Relaxed structures: Pm-3m Ti3AlN(100) on P-3m1 SrZn2As2(10-11)

4 cells of Ti3AlN(100) on 2 of SrZn2As2(10-11), with [010] along [1-210]; the film is strained by +2.2% and −1.3% in the plane and −0.2% along its normal. The learned potential PET-MAD placed the film on the substrate, for up to three pairs of terminations. DFT then relaxed up to 6 Å on each side of the interface, with the rest of the substrate held and the rest of the film rigid, and the same atoms of each slab alone.

The interface (12 Al, 28 As, 12 N, 14 Sr, 36 Ti and 28 Zn atoms), relaxed in r2SCAN+rVV10:
130
Lattice="4.2022 0 0 0 16.2186 0 0 0 46.08" pbc="T T F"
Zn 4.199 2.88 6.561
Zn 2.098 10.989 6.561
As 2.097 4.111 6.716
As 4.198 12.22 6.716
Sr 4.194 6.382 6.899
Sr 2.092 14.491 6.899
As 4.194 0.538 7.097
As 2.093 8.647 7.097
Zn 2.095 1.651 8.02
Zn 4.196 9.76 8.02
Zn 2.102 4.517 9.235
Zn 0.001 12.626 9.235
As 4.2 5.735 9.972
As 2.099 13.845 9.972
Sr 2.096 8.035 10.205
Sr 4.197 16.145 10.205
As 2.098 2.232 10.44
As 4.199 10.341 10.44
Zn 0 3.435 11.154
Zn 2.101 11.545 11.154
Zn 0 6.194 12.484
Zn 2.101 14.303 12.484
As 2.101 7.382 13.245
As 0 15.491 13.245
Sr 2.101 1.577 13.445
Sr 0 9.686 13.445
As 0 3.88 13.646
As 2.101 11.99 13.646
Zn 2.101 5.069 14.407
Zn 0 13.178 14.407
Zn 2.101 7.827 15.736
Zn 0 15.936 15.736
As 2.101 0.906 16.497
As 0 9.015 16.497
Sr 0 3.21 16.698
Sr 2.101 11.319 16.698
As 2.101 5.514 16.898
As 0 13.623 16.898
Zn 0 6.702 17.659
Zn 2.101 14.811 17.659
Zn 2.101 1.351 18.988
Zn 0 9.46 18.988
As 0 2.539 19.749
As 2.101 10.648 19.749
Sr 2.101 4.843 19.95
Sr 0 12.952 19.95
As 0 7.147 20.15
As 2.101 15.256 20.15
Zn 0 0.226 20.911
Zn 2.101 8.335 20.911
Zn 0 2.984 22.241
Zn 2.101 11.093 22.241
As 2.106 4.174 23.01
As 4.202 12.252 23.034
Sr 0.007 6.477 23.218
Sr 2.101 14.549 23.209
As 4.201 0.644 23.343
As 2.107 8.789 23.391
Zn 2.099 1.826 24.029
Zn 0.007 9.966 24.179
Zn 2.117 4.711 25.491
Zn 0 12.808 25.514
Sr 4.202 0.098 26.342
As 2.098 14.069 26.323
As 0.025 5.904 26.392
Sr 2.112 8.179 26.375
As 2.103 2.334 26.491
As 0.007 10.49 26.768
Zn 0.005 3.501 27.149
Zn 2.105 11.923 27.403
Ti 2.075 2.021 29.229
Ti 2.077 10.058 29.247
Ti 2.084 14.131 29.164
Ti 2.058 5.859 29.281
Al 4.173 7.962 29.376
Al 4.179 12.054 29.362
Al 4.179 16.131 29.465
Al 4.171 3.937 29.574
N 2.077 14.057 31.221
N 2.075 1.885 31.257
N 2.072 5.962 31.266
Ti 2.072 7.994 31.272
N 2.074 10.014 31.268
Ti 4.175 10.029 31.333
Ti 2.076 12.04 31.327
Ti 2.078 16.08 31.314
Ti 4.176 1.91 31.433
Ti 2.072 3.926 31.413
Ti 4.172 5.98 31.384
Ti 4.178 14.051 31.354
Ti 2.075 1.868 33.331
Ti 2.072 6.012 33.321
Al 4.175 7.997 33.332
Ti 2.074 9.986 33.323
Al 4.177 12.033 33.333
Ti 2.076 14.065 33.313
Al 4.177 16.074 33.341
Al 4.175 3.938 33.355
N 2.076 1.901 35.367
Ti 4.175 1.899 35.368
Ti 2.075 3.929 35.366
N 2.076 5.956 35.367
Ti 4.175 5.953 35.368
Ti 2.075 7.984 35.366
N 2.076 10.011 35.367
Ti 4.175 10.008 35.368
Ti 2.075 12.038 35.366
N 2.076 14.065 35.367
Ti 4.175 14.062 35.368
Ti 2.075 16.093 35.366
Ti 2.074 1.903 37.409
Al 4.177 3.93 37.417
Ti 2.074 5.958 37.409
Al 4.177 7.985 37.417
Ti 2.074 10.013 37.409
Al 4.177 12.039 37.417
Ti 2.074 14.067 37.409
Al 4.177 16.094 37.417
Ti 4.175 1.902 39.269
Ti 2.073 3.927 39.263
Ti 4.175 5.957 39.269
Ti 2.073 7.982 39.263
Ti 4.175 10.012 39.269
Ti 2.073 12.037 39.263
Ti 4.175 14.066 39.269
Ti 2.073 16.091 39.263
N 2.077 1.9 39.598
N 2.077 5.955 39.598
N 2.077 10.009 39.598
N 2.077 14.064 39.598

The strained slab of Pm-3m Ti3AlN(100) alone (12 Al, 12 N and 36 Ti atoms), relaxed in r2SCAN+rVV10:
60
Lattice="4.2022 0 0 0 16.2186 0 0 0 24" pbc="T T F"
Ti 2.082 1.885 6.846
Ti 2.082 5.938 6.846
Ti 2.082 9.995 6.845
Ti 2.082 14.047 6.846
Al 4.183 3.911 6.887
Al 4.183 7.966 6.887
Al 4.183 12.021 6.887
Al 4.183 16.076 6.887
N 2.082 1.884 8.83
N 2.082 5.939 8.83
N 2.082 9.994 8.83
N 2.082 14.048 8.83
Ti 4.183 1.884 8.926
Ti 2.082 3.911 8.883
Ti 4.183 5.938 8.926
Ti 2.082 7.966 8.879
Ti 4.183 9.994 8.926
Ti 2.082 12.021 8.882
Ti 4.183 14.048 8.926
Ti 2.082 16.076 8.88
Ti 2.082 1.883 10.881
Al 4.183 3.912 10.894
Ti 2.082 5.94 10.881
Al 4.183 7.966 10.894
Ti 2.082 9.992 10.881
Al 4.183 12.021 10.894
Ti 2.082 14.049 10.881
Al 4.183 16.076 10.894
N 2.083 1.886 12.924
Ti 4.182 1.883 12.925
Ti 2.083 3.914 12.922
N 2.083 5.941 12.924
Ti 4.182 5.938 12.925
Ti 2.083 7.968 12.922
N 2.083 9.995 12.924
Ti 4.182 9.992 12.925
Ti 2.083 12.023 12.922
N 2.083 14.05 12.924
Ti 4.182 14.047 12.925
Ti 2.083 16.078 12.922
Ti 2.082 1.888 14.965
Al 4.184 3.915 14.973
Ti 2.082 5.943 14.965
Al 4.184 7.969 14.973
Ti 2.082 9.997 14.965
Al 4.184 12.024 14.973
Ti 2.082 14.052 14.965
Al 4.184 16.079 14.973
Ti 4.182 1.887 16.825
Ti 2.08 3.912 16.82
Ti 4.182 5.942 16.825
Ti 2.08 7.966 16.82
Ti 4.182 9.996 16.825
Ti 2.08 12.021 16.82
Ti 4.182 14.051 16.825
Ti 2.08 16.076 16.82
N 2.084 1.885 17.154
N 2.084 5.939 17.154
N 2.084 9.994 17.154
N 2.084 14.049 17.154

The interface (12 Al, 28 As, 12 N, 14 Sr, 36 Ti and 28 Zn atoms), relaxed in r2SCAN+rVV10:
130
Lattice="4.2022 0 0 0 16.2186 0 0 0 46.08" pbc="T T F"
Zn 4.199 2.88 6.641
Zn 2.098 10.989 6.641
As 2.097 4.111 6.796
As 4.198 12.22 6.796
Sr 4.194 6.382 6.979
Sr 2.092 14.491 6.979
As 4.194 0.538 7.177
As 2.093 8.647 7.177
Zn 2.095 1.651 8.1
Zn 4.196 9.76 8.1
Zn 2.102 4.517 9.315
Zn 0.001 12.626 9.315
As 4.2 5.735 10.052
As 2.099 13.845 10.052
Sr 2.096 8.035 10.284
Sr 4.197 16.145 10.284
As 2.098 2.232 10.52
As 4.199 10.341 10.52
Zn 0 3.435 11.234
Zn 2.101 11.545 11.234
Zn 0 6.194 12.564
Zn 2.101 14.303 12.564
As 2.101 7.382 13.325
As 0 15.491 13.325
Sr 2.101 1.577 13.525
Sr 0 9.686 13.525
As 0 3.88 13.726
As 2.101 11.99 13.726
Zn 2.101 5.069 14.486
Zn 0 13.178 14.486
Zn 2.101 7.827 15.816
Zn 0 15.936 15.816
As 2.101 0.906 16.577
As 0 9.015 16.577
Sr 0 3.21 16.777
Sr 2.101 11.319 16.777
As 2.101 5.514 16.978
As 0 13.623 16.978
Zn 0 6.702 17.739
Zn 2.101 14.811 17.739
Zn 2.101 1.351 19.068
Zn 0 9.46 19.068
As 0 2.539 19.829
As 2.101 10.648 19.829
Sr 2.101 4.843 20.03
Sr 0 12.952 20.03
As 0 7.147 20.23
As 2.101 15.256 20.23
Zn 0 0.226 20.991
Zn 2.101 8.335 20.991
Zn 0 2.984 22.32
Zn 2.101 11.093 22.32
As 2.101 4.178 23.011
As 0.001 12.255 23.137
Sr 2.102 14.601 23.249
As 0.001 0.625 23.437
Sr 0.001 6.435 23.442
As 2.102 8.825 23.565
Zn 2.102 1.879 23.963
Zn 0.001 10.008 24.327
Zn 0.002 12.939 25.538
Zn 2.103 5.029 25.707
As 2.104 2.509 26.346
As 2.103 14.099 26.357
Sr 0.002 0.143 26.495
Sr 2.105 8.203 26.643
As 0.003 10.484 27.177
Zn 0.003 3.209 27.318
Zn 2.104 11.869 27.294
As 0.004 6.061 27.588
Ti 2.105 2.277 29.04
N 2.106 0.244 29.187
Ti 2.105 14.444 29.212
N 2.105 8.308 29.291
N 2.106 12.379 29.309
Ti 2.105 6.26 29.39
N 2.105 4.242 29.511
Ti 0.004 0.252 29.633
Ti 0.004 4.39 29.555
Ti 0.004 8.249 29.555
Ti 0.004 12.307 29.575
Ti 2.107 10.312 29.678
Ti 2.106 0.241 31.383
Ti 2.106 12.487 31.434
Al 0.005 14.412 31.371
Al 0.004 2.234 31.457
Ti 2.105 4.188 31.525
Al 0.004 6.28 31.495
Ti 2.106 8.204 31.462
Al 0.005 10.326 31.454
Ti 0.005 0.205 33.399
Ti 0.005 4.225 33.447
Ti 2.106 10.341 33.401
Ti 0.005 12.434 33.419
N 2.106 0.189 33.459
Ti 2.106 2.208 33.499
N 2.106 4.247 33.536
Ti 2.106 6.282 33.515
Ti 0.005 8.274 33.457
N 2.106 8.321 33.501
N 2.106 12.358 33.477
Ti 2.106 14.395 33.493
Ti 2.105 0.199 35.525
Al 0.005 2.225 35.504
Ti 2.105 4.253 35.525
Al 0.005 6.28 35.504
Ti 2.105 8.308 35.525
Al 0.005 10.334 35.504
Ti 2.105 12.363 35.525
Al 0.005 14.389 35.504
Ti 0.002 0.196 37.541
Ti 0.002 4.251 37.541
Ti 0.002 8.306 37.541
Ti 0.002 12.36 37.541
N 2.106 0.196 37.569
Ti 2.104 2.224 37.565
N 2.106 4.251 37.569
Ti 2.104 6.279 37.565
N 2.106 8.306 37.569
Ti 2.104 10.333 37.565
N 2.106 12.36 37.569
Ti 2.104 14.388 37.565
Al 0.004 2.226 39.5
Al 0.004 6.28 39.5
Al 0.004 10.335 39.5
Al 0.004 14.39 39.5
Ti 2.1 0.198 39.567
Ti 2.1 4.253 39.567
Ti 2.1 8.307 39.567
Ti 2.1 12.362 39.567

The strained slab of Pm-3m Ti3AlN(100) alone (12 Al, 12 N and 36 Ti atoms), relaxed in r2SCAN+rVV10:
60
Lattice="4.2022 0 0 0 16.2186 0 0 0 24" pbc="T T F"
N 2.111 0.133 6.85
N 2.11 4.189 6.849
N 2.11 8.242 6.848
N 2.111 12.298 6.849
Ti 2.11 2.162 7.14
Ti 2.11 10.271 7.138
Ti 0.01 0.134 7.192
Ti 0.009 4.19 7.192
Ti 2.11 6.216 7.152
Ti 0.009 8.244 7.191
Ti 0.009 12.299 7.191
Ti 2.11 14.325 7.154
Ti 2.11 0.141 9.037
Al 0.009 2.162 9.019
Ti 2.11 4.184 9.037
Al 0.009 6.217 9.022
Ti 2.109 8.251 9.037
Al 0.009 10.271 9.019
Ti 2.11 12.291 9.037
Al 0.009 14.325 9.022
Ti 0.01 0.136 11.064
N 2.111 0.135 11.069
Ti 2.11 2.163 11.078
Ti 0.01 4.188 11.064
N 2.111 4.19 11.069
Ti 2.11 6.217 11.071
Ti 0.009 8.246 11.065
N 2.111 8.245 11.069
Ti 2.11 10.272 11.079
Ti 0.01 12.296 11.064
N 2.111 12.299 11.069
Ti 2.11 14.326 11.071
Ti 2.11 0.135 13.112
Al 0.01 2.161 13.092
Ti 2.11 4.19 13.112
Al 0.01 6.216 13.092
Ti 2.11 8.244 13.112
Al 0.01 10.271 13.092
Ti 2.11 12.299 13.112
Al 0.01 14.325 13.092
Ti 0.007 0.133 15.128
Ti 0.007 4.187 15.128
Ti 0.007 8.242 15.128
Ti 0.007 12.297 15.128
N 2.111 0.133 15.156
Ti 2.109 2.16 15.152
N 2.111 4.187 15.156
Ti 2.109 6.215 15.152
N 2.111 8.242 15.156
Ti 2.109 10.27 15.152
N 2.111 12.296 15.156
Ti 2.109 14.324 15.152
Al 0.01 2.162 17.087
Al 0.01 6.217 17.087
Al 0.01 10.271 17.087
Al 0.01 14.326 17.087
Ti 2.106 0.135 17.154
Ti 2.106 4.189 17.154
Ti 2.106 8.244 17.154
Ti 2.106 12.299 17.154
